Relaxed surfaces of V4SiC3 (P63/mmc)

Miller indices refer to the conventional cell with roughly a = 2.9 Å, c = 21.7 Å. A slab's termination, or an adsorbate's site, needn't be the most stable one. Unless it was free, the lattice is the bulk crystal's, which may come from another functional.

A (10-10) slab (30 C, 10 Si and 40 V atoms), relaxed in r2SCAN:
80
Lattice="2.9255 0 0 0 21.7518 0 0 0 31.4504" pbc="T T F"
Si 0 16.314 7.427
V 1.463 14.428 8.348
V 1.463 18.2 8.348
C 0 13.274 8.954
C 0 19.354 8.954
Si 1.463 16.314 9.851
V 1.463 12.186 9.991
V 1.463 20.442 9.991
C 0 10.92 10.637
C 0 21.707 10.637
V 0 14.445 10.76
V 0 18.182 10.76
V 1.463 1.027 11.592
V 1.463 9.849 11.592
C 1.463 13.338 11.567
C 1.463 19.289 11.567
C 0 2.379 12.221
C 0 8.497 12.221
V 0 12.163 12.427
Si 0 16.314 12.402
V 0 20.465 12.427
V 1.463 3.381 13.09
V 1.463 7.495 13.09
C 1.463 10.919 13.197
C 1.463 21.709 13.197
V 1.463 14.415 13.275
V 1.463 18.213 13.275
Si 0 5.438 13.719
V 0 1.17 14.05
V 0 9.706 14.05
C 0 13.35 14.115
C 0 19.278 14.115
C 1.463 2.428 14.797
C 1.463 8.448 14.797
V 1.463 12.111 14.913
V 1.463 20.517 14.913
Si 1.463 16.314 15.025
V 0 3.524 15.631
V 0 7.352 15.631
C 0 0 15.725
C 0 10.876 15.725
V 0 14.4 15.82
V 0 18.228 15.82
Si 1.463 5.438 16.425
V 1.463 1.235 16.537
V 1.463 9.641 16.537
C 1.463 13.303 16.653
C 1.463 19.324 16.653
C 0 2.474 17.336
C 0 8.402 17.336
V 0 12.046 17.401
V 0 20.582 17.401
Si 0 16.314 17.731
V 1.463 3.539 18.176
V 1.463 7.337 18.176
C 1.463 0.043 18.253
C 1.463 10.833 18.253
V 1.463 14.257 18.36
V 1.463 18.371 18.36
V 0 1.287 19.023
Si 0 5.438 19.049
V 0 9.589 19.023
C 0 13.255 19.23
C 0 19.373 19.23
C 1.463 2.462 19.883
C 1.463 8.413 19.883
V 1.463 11.903 19.858
V 1.463 20.725 19.858
V 0 3.569 20.69
V 0 7.306 20.69
C 0 0.045 20.813
C 0 10.831 20.813
V 1.463 1.31 21.459
V 1.463 9.566 21.459
Si 1.463 5.438 21.6
C 0 2.398 22.496
C 0 8.478 22.496
V 1.463 3.552 23.103
V 1.463 7.324 23.103
Si 0 5.438 24.023

A (10-12) slab (30 C, 10 Si and 40 V atoms), relaxed in r2SCAN:
80
Lattice="2.9255 0 0 0 22.3342 0 0 0 30.9516" pbc="T T F"
V 0 17.637 7.504
Si 0 15.34 8.182
C 1.463 18.561 8.326
V 1.463 13.439 9.12
C 0 12.194 9.472
V 0 19.414 9.604
V 1.463 17.037 9.808
V 1.463 10.89 10.225
C 0 9.498 10.548
C 1.463 20.479 10.488
C 0 17.91 10.866
Si 1.463 14.907 10.992
V 1.463 8.221 11.219
C 0 6.741 11.546
V 0 12.91 11.522
V 0 21.319 11.651
C 1.463 11.651 12.033
V 1.463 18.868 11.959
V 1.463 5.56 12.181
V 0 16.513 12.319
Si 0 3.413 12.424
C 1.463 0.168 12.514
V 0 10.3 12.564
C 1.463 8.909 13.017
C 0 19.945 12.991
C 1.463 17.379 13.378
V 0 1.035 13.521
V 0 7.53 13.571
Si 0 14.331 13.58
V 1.463 12.307 13.941
C 1.463 6.174 14.045
V 1.463 20.976 14.099
V 0 18.421 14.418
C 0 11.052 14.469
V 0 4.945 14.604
Si 1.463 2.844 14.707
V 1.463 16 14.857
V 1.463 9.658 14.953
C 0 22.035 15.071
C 0 8.293 15.476
C 1.463 19.46 15.476
C 0 16.886 15.88
V 1.463 6.929 15.999
V 1.463 0.587 16.094
Si 1.463 13.742 16.245
V 0 11.641 16.347
C 0 5.534 16.483
V 0 20.5 16.534
C 1.463 10.412 16.907
V 1.463 17.944 16.852
V 1.463 4.279 17.011
Si 0 2.255 17.371
V 0 9.056 17.381
V 0 15.551 17.431
C 1.463 21.542 17.573
C 1.463 7.677 17.934
C 0 18.976 17.961
V 0 6.286 18.388
C 1.463 16.418 18.437
Si 0 13.173 18.528
V 0 0.073 18.633
V 1.463 11.026 18.771
C 1.463 4.936 18.918
V 1.463 20.052 18.992
V 0 17.601 19.3
V 0 3.676 19.429
C 0 9.845 19.406
V 1.463 8.365 19.733
Si 1.463 1.679 19.96
C 0 21.011 20.085
C 0 7.088 20.404
C 1.463 18.442 20.464
V 1.463 5.696 20.727
V 1.463 21.884 21.144
V 0 19.507 21.347
C 0 4.392 21.479
V 1.463 3.147 21.832
C 1.463 20.36 22.625
Si 0 1.246 22.77
V 0 21.283 23.447

A (10-11) slab (30 C, 10 Si and 40 V atoms), relaxed in r2SCAN with the first 53 atoms held:
80
Lattice="2.9255 0 0 1.4627 21.8989 0 0 0 31.5318" pbc="T T F"
C 2.925 10.217 11.459
V 1.463 19.903 11.737
V 2.925 13.69 11.864
C 2.925 1.629 12.16
V 1.463 8.905 12.157
V 2.925 17.546 12.313
C 1.463 12.53 12.579
C 2.925 21.02 12.718
C 2.925 7.61 12.856
V 1.463 2.594 13.122
V 2.925 11.235 13.278
C 1.463 18.511 13.276
V 1.463 6.45 13.571
V 2.925 0.237 13.698
Si 2.925 15.423 13.766
C 1.463 9.924 13.976
Si 2.925 4.424 14.186
V 2.925 19.61 14.254
V 1.463 13.397 14.38
C 1.463 1.336 14.676
V 2.925 8.612 14.673
V 1.463 17.253 14.83
C 2.925 12.237 15.096
C 1.463 20.726 15.234
C 1.463 7.317 15.373
V 2.925 2.301 15.639
V 1.463 10.942 15.795
C 2.925 18.218 15.792
V 2.925 6.157 16.088
V 2.925 21.843 16.214
Si 1.463 15.13 16.283
C 2.925 9.63 16.492
Si 1.463 4.131 16.702
V 1.463 19.317 16.77
V 2.925 13.104 16.897
C 2.925 1.043 17.193
V 1.463 8.319 17.19
V 2.925 16.96 17.346
C 1.463 11.944 17.612
C 2.925 20.433 17.751
C 2.925 7.024 17.889
V 1.463 2.008 18.155
V 2.925 10.649 18.312
C 1.463 17.925 18.309
V 1.463 5.864 18.604
V 1.463 21.549 18.731
Si 2.925 14.836 18.799
C 1.463 9.337 19.009
Si 2.925 3.838 19.219
V 2.925 19.024 19.287
V 1.463 12.811 19.414
C 1.463 0.75 19.709
V 2.925 8.026 19.706
V 2.925 18.119 7.539
C 1.463 19.18 8.203
Si 2.925 15.876 8.442
V 2.925 20.195 9.376
V 1.463 13.998 9.519
V 1.463 17.818 9.822
C 2.925 12.763 9.971
C 1.463 21.365 10.171
C 2.925 18.818 10.766
V 1.463 11.544 10.891
Si 1.463 15.745 11.177
V 1.463 0.41 11.286
C 2.925 11.706 20.195
C 1.463 20.049 20.339
C 1.463 6.758 20.41
V 2.925 1.748 20.632
V 1.463 10.271 20.714
V 2.925 5.553 21.07
V 2.925 21.271 21.112
C 2.925 9.088 21.567
Si 1.463 3.552 21.724
V 1.463 7.744 22.09
C 2.925 0.366 22.263
V 1.463 1.468 22.98
C 2.925 6.519 22.983
V 1.463 5.285 23.427
Si 2.925 3.273 24.08

A (20-23) slab (54 C, 18 Si and 72 V atoms), relaxed in r2SCAN with the first 98 atoms held:
144
Lattice="2.9255 0 0 1.4627 44.1627 0 0 0 30.6563" pbc="T T F"
V 1.463 8.492 11.623
V 2.925 13.286 11.603
V 2.925 33.054 11.628
C 2.925 42.855 11.625
V 1.463 19.497 11.831
C 1.463 40.318 12.04
V 1.463 2.136 12.227
C 2.925 7.16 12.248
C 1.463 31.705 12.249
C 1.463 12.087 12.251
V 2.925 17.111 12.272
Si 2.925 37.207 12.353
C 1.463 23.092 12.459
V 1.463 43.913 12.668
V 1.463 5.961 12.895
V 2.925 10.755 12.876
C 2.925 20.555 12.873
V 2.925 30.356 12.871
V 1.463 35.149 12.851
V 2.925 41.36 13.079
C 1.463 18.019 13.287
Si 2.925 3.903 13.393
C 1.463 9.406 13.497
V 2.925 24 13.475
C 1.463 29.023 13.495
C 2.925 33.951 13.499
V 1.463 38.974 13.519
Si 2.925 14.908 13.601
C 1.463 0.792 13.707
V 1.463 21.614 13.916
V 2.925 8.056 14.119
V 1.463 12.85 14.099
V 2.925 27.824 14.143
V 1.463 32.618 14.124
C 1.463 42.418 14.121
V 2.925 19.061 14.327
C 2.925 39.882 14.535
Si 1.463 25.767 14.641
V 2.925 1.7 14.723
C 1.463 6.724 14.743
C 2.925 11.651 14.747
C 2.925 31.269 14.745
V 1.463 16.675 14.767
Si 1.463 36.771 14.849
C 2.925 22.656 14.955
V 2.925 43.477 15.163
V 2.925 34.713 15.347
V 2.925 5.525 15.391
V 1.463 10.319 15.371
C 1.463 20.119 15.369
V 1.463 29.92 15.367
V 1.463 40.924 15.575
C 2.925 17.583 15.783
Si 1.463 3.467 15.889
C 2.925 8.969 15.993
V 1.463 23.564 15.971
C 2.925 28.587 15.991
C 1.463 33.514 15.995
V 2.925 38.538 16.015
Si 1.463 14.472 16.097
C 2.925 0.356 16.203
V 2.925 21.178 16.411
V 1.463 7.62 16.615
V 2.925 12.414 16.595
V 1.463 27.388 16.639
V 2.925 32.182 16.619
C 2.925 41.982 16.617
V 1.463 18.625 16.823
C 1.463 39.446 17.031
Si 2.925 25.331 17.137
V 1.463 1.264 17.219
C 2.925 6.288 17.239
C 1.463 11.215 17.243
C 1.463 30.833 17.241
V 2.925 16.239 17.263
Si 2.925 36.335 17.345
C 1.463 22.219 17.451
V 1.463 43.041 17.659
V 1.463 34.277 17.843
V 1.463 5.089 17.887
V 2.925 9.883 17.867
C 2.925 19.683 17.865
V 2.925 29.484 17.862
V 2.925 40.488 18.07
C 1.463 17.147 18.279
Si 2.925 3.031 18.385
C 1.463 8.533 18.489
V 2.925 23.128 18.467
C 1.463 28.151 18.487
C 2.925 33.078 18.491
Si 2.925 14.036 18.593
C 2.925 44.083 18.699
V 1.463 20.742 18.907
V 2.925 7.184 19.11
V 1.463 11.978 19.091
V 2.925 26.952 19.135
V 1.463 31.746 19.115
C 1.463 41.546 19.113
V 2.925 17.945 7.543
Si 2.925 15.654 8.319
C 1.463 18.971 8.261
V 1.463 39.751 8.77
V 1.463 13.713 9.282
C 1.463 43.426 9.322
V 2.925 19.92 9.49
C 2.925 40.739 9.486
Si 1.463 37.502 9.564
C 2.925 12.456 9.663
V 1.463 17.52 9.801
V 1.463 0.082 10.268
C 1.463 21.043 10.349
V 1.463 11.168 10.499
V 2.925 35.61 10.523
V 1.463 41.894 10.51
C 2.925 18.467 10.8
C 2.925 9.776 10.903
C 1.463 34.334 10.862
Si 1.463 15.373 11.031
V 2.925 39.349 11.085
C 2.925 1.342 11.213
V 2.925 21.924 11.514
V 2.925 18.205 19.072
Si 1.463 24.887 19.642
V 2.925 0.873 19.676
C 1.463 5.879 19.741
C 2.925 10.831 19.807
C 2.925 30.473 19.83
V 2.925 42.663 20.023
C 2.925 21.66 20.051
V 1.463 9.37 20.244
V 1.463 29.084 20.231
V 2.925 4.639 20.332
V 1.463 22.746 20.808
Si 1.463 2.611 20.877
C 2.925 8.141 21.028
C 2.925 27.814 21.064
C 1.463 43.57 21.233
V 1.463 26.551 21.44
V 1.463 6.77 21.474
V 1.463 0.465 22.013
Si 2.925 24.511 21.98
C 2.925 5.499 22.298
V 1.463 4.243 22.675
Si 2.925 2.2 23.217
